Relaxed structures: Im-3m Nb(100) on R-3m NaHF2(01-12)

3 cells of Nb(100) on 2 of NaHF2(01-12), with [001] along [2-1-10]; the film is strained by +2.0% and +0.5% in the plane and −1.4% along its normal. The learned potential PET-MAD placed the film on the substrate, for up to three pairs of terminations. DFT then relaxed up to 6 Å on each side of the interface, with the rest of the substrate held and the rest of the film rigid, and the same atoms of each slab alone.

The interface (28 F, 14 H, 14 Na and 21 Nb atoms), relaxed in r2SCAN+rVV10:
77
Lattice="3.3591 0 0 0 9.9352 0 0 0 43.2" pbc="T T F"
F 1.679 1.583 7.169
F 1.679 6.551 7.169
H 1.678 0.558 7.526
H 1.678 5.526 7.526
Na 3.358 2.957 7.607
Na 3.358 7.924 7.607
F 1.679 4.415 7.941
F 1.679 9.383 7.941
F 3.358 2.78 9.852
F 3.358 7.748 9.852
Na 1.677 4.23 10.247
Na 1.677 9.197 10.247
H 3.358 1.742 10.292
H 3.358 6.709 10.292
F 3.358 0.694 10.722
F 3.358 5.662 10.722
F 1.68 3.954 12.531
F 1.68 8.922 12.531
Na 0 0.425 12.974
H 1.68 2.909 12.974
Na 0 5.392 12.974
H 1.68 7.876 12.974
F 1.68 1.863 13.418
F 1.68 6.83 13.418
F 0 0.122 15.209
F 0 5.09 15.209
Na 1.68 1.56 15.652
H 0 4.044 15.652
Na 1.68 6.528 15.652
H 0 9.012 15.652
F 0 2.998 16.096
F 0 7.966 16.096
F 1.68 1.258 17.887
F 1.68 6.226 17.887
H 1.68 0.212 18.331
Na 0 2.696 18.331
H 1.68 5.18 18.331
Na 0 7.664 18.331
F 1.68 4.134 18.774
F 1.68 9.102 18.774
F 0.003 2.454 20.526
F 0.003 7.266 20.654
H 0.005 1.375 20.912
Na 1.683 8.814 20.994
Na 1.683 3.805 21.105
H 0.003 6.282 21.186
F 0.004 0.321 21.289
F 0.004 5.265 21.753
F 1.684 2.166 22.984
F 1.685 8.986 23.231
Na 0.005 0.632 23.606
H 1.686 2.949 23.654
H 1.687 8.107 23.787
Na 0.008 5.506 24.064
F 1.687 4.029 24.338
F 1.687 6.982 24.357
Nb 1.689 3.764 26.597
Nb 1.689 7.165 26.621
Nb 1.689 0.503 26.812
Nb 0.01 5.482 28.005
Nb 0.01 2.203 28.095
Nb 0.01 8.761 28.112
Nb 1.691 3.871 29.719
Nb 1.691 7.131 29.734
Nb 1.691 0.538 29.792
Nb 0.013 2.221 31.349
Nb 0.013 5.533 31.349
Nb 0.013 8.845 31.349
Nb 1.693 0.566 32.99
Nb 1.693 3.878 32.99
Nb 1.693 7.19 32.99
Nb 0.011 2.219 34.639
Nb 0.011 5.531 34.639
Nb 0.011 8.842 34.639
Nb 1.688 0.56 36.072
Nb 1.688 3.871 36.072
Nb 1.688 7.183 36.072

The slab of R-3m NaHF2(01-12) alone (28 F, 14 H and 14 Na atoms), relaxed in r2SCAN+rVV10:
56
Lattice="3.3591 0 0 0 9.9352 0 0 0 30.24" pbc="T T F"
F 1.679 1.583 6.632
F 1.679 6.551 6.632
H 1.678 0.558 6.99
H 1.678 5.526 6.99
Na 3.358 2.957 7.07
Na 3.358 7.924 7.07
F 1.679 4.415 7.405
F 1.679 9.383 7.405
F 3.358 2.78 9.315
F 3.358 7.748 9.315
Na 1.677 4.23 9.71
Na 1.677 9.197 9.71
H 3.358 1.742 9.755
H 3.358 6.709 9.755
F 3.358 0.694 10.185
F 3.358 5.662 10.185
F 1.68 3.954 11.994
F 1.68 8.922 11.994
Na 0 0.425 12.438
H 1.68 2.909 12.438
Na 0 5.392 12.438
H 1.68 7.876 12.438
F 1.68 1.863 12.881
F 1.68 6.83 12.881
F 0 0.122 14.672
F 0 5.09 14.672
Na 1.68 1.56 15.116
H 0 4.044 15.116
Na 1.68 6.528 15.116
H 0 9.012 15.116
F 0 2.998 15.559
F 0 7.966 15.559
F 1.68 1.258 17.351
F 1.68 6.226 17.351
H 1.68 0.212 17.794
Na 0 2.696 17.794
H 1.68 5.18 17.794
Na 0 7.664 17.794
F 1.68 4.134 18.238
F 1.68 9.102 18.238
F 0.004 7.401 20.05
F 0.001 2.436 20.052
H 0.003 1.392 20.48
Na 1.68 3.87 20.523
H 0.003 6.36 20.483
Na 1.683 8.835 20.519
F 0.004 0.348 20.916
F 0.001 5.317 20.924
F 1.682 3.683 22.831
F 1.687 8.647 22.824
Na 0.008 0.171 23.158
H 1.686 2.573 23.243
Na 0.003 5.141 23.167
H 1.685 7.541 23.244
F 1.688 1.545 23.599
F 1.683 6.516 23.608

The strained slab of Im-3m Nb(100) alone (21 Nb atoms), relaxed in r2SCAN+rVV10:
21
Lattice="3.3591 0 0 0 9.9352 0 0 0 23.04" pbc="T T F"
Nb 1.695 0.686 6.866
Nb 1.695 3.997 6.867
Nb 1.695 7.309 6.867
Nb 0.019 2.347 8.256
Nb 0.019 5.659 8.255
Nb 0.019 8.97 8.255
Nb 1.702 0.695 9.916
Nb 1.702 4.007 9.916
Nb 1.702 7.319 9.916
Nb 0.026 2.356 11.517
Nb 0.026 5.667 11.517
Nb 0.026 8.979 11.517
Nb 1.707 0.701 13.159
Nb 1.707 4.013 13.159
Nb 1.707 7.324 13.159
Nb 0.025 2.353 14.807
Nb 0.025 5.665 14.807
Nb 0.025 8.977 14.807
Nb 1.702 0.694 16.24
Nb 1.702 4.006 16.24
Nb 1.702 7.318 16.24
